Relaxed crystal structures

Cs2CoPd2Se4 (Fmmm), relaxed in r2SCAN+rVV10:
{"group": "Fmmm", "cell": {"a": 6.51, "b": 10.655, "c": 14.473}, "sites": [["Cs", "8i", 0, 0, 0.3436], ["Co", "4a", 0, 0, 0], ["Pd", "8e", 0.25, 0.25, 0], ["Se", "16m", 0, 0.1607, 0.1104]]}

Cs2ZnCo2Se4 (P42/nnm), relaxed in r2SCAN+rVV10:
{"group": "P4_2/nnm", "origin": 1, "cell": {"a": 5.833, "c": 14.248}, "sites": [["Cs", "4f", 0.75, 0.75, 0.75], ["Zn", "2a", 0, 0, 0], ["Co", "4c", 0, 0.5, 0], ["Se", "8m", 0.2503, 0.2503, 0.0931]]}

Cs2ZnCo2Te4 (P42/nnm), relaxed in r2SCAN+rVV10:
{"group": "P4_2/nnm", "origin": 1, "cell": {"a": 6.196, "c": 15.108}, "sites": [["Cs", "4f", 0.75, 0.75, 0.75], ["Zn", "2a", 0, 0, 0], ["Co", "4c", 0, 0.5, 0], ["Te", "8m", 0.2536, 0.2536, 0.0957]]}

Cs2CoMn2Te4 (P4222), relaxed in r2SCAN+rVV10:
{"group": "P4_222", "cell": {"a": 6.283, "c": 15.285}, "sites": [["Cs", "4o", 0.2537, 0.2537, 0.75], ["Co", "2a", 0, 0, 0], ["Mn", "2b", 0.5, 0.5, 0], ["Mn", "2c", 0, 0.5, 0], ["Te", "8p", 0.2422, 0.242, 0.0987]]}

Cs2BeCo2Se4 (P42/nnm), relaxed in r2SCAN:
{"group": "P4_2/nnm", "origin": 1, "cell": {"a": 5.852, "c": 14.234}, "sites": [["Cs", "4f", 0.75, 0.75, 0.75], ["Be", "2a", 0, 0, 0], ["Co", "4c", 0, 0.5, 0], ["Se", "8m", 0.2307, 0.2307, 0.0887]]}

Cs2MgCo2Se4 (P42/nnm), relaxed in r2SCAN+rVV10:
{"group": "P4_2/nnm", "origin": 1, "cell": {"a": 5.873, "c": 14.353}, "sites": [["Cs", "4f", 0.75, 0.75, 0.75], ["Mg", "2a", 0, 0, 0], ["Co", "4c", 0, 0.5, 0], ["Se", "8m", 0.2567, 0.2567, 0.0932]]}

Cs2BeCo2Te4 (P42/nnm), relaxed in r2SCAN+rVV10:
{"group": "P4_2/nnm", "origin": 1, "cell": {"a": 6.175, "c": 14.919}, "sites": [["Cs", "4f", 0.75, 0.75, 0.75], ["Be", "2a", 0, 0, 0], ["Co", "4c", 0, 0.5, 0], ["Te", "8m", 0.239, 0.239, 0.0934]]}

CsCoBr3 (P63/mmc), relaxed in r2SCAN+rVV10:
{"group": "P6_3/mmc", "cell": {"a": 7.477, "c": 6.208}, "sites": [["Cs", "2d", "1/3", "2/3", 0.75], ["Co", "2a", 0, 0, 0], ["Br", "6h", 0.1599, 0.3198, 0.25]]}
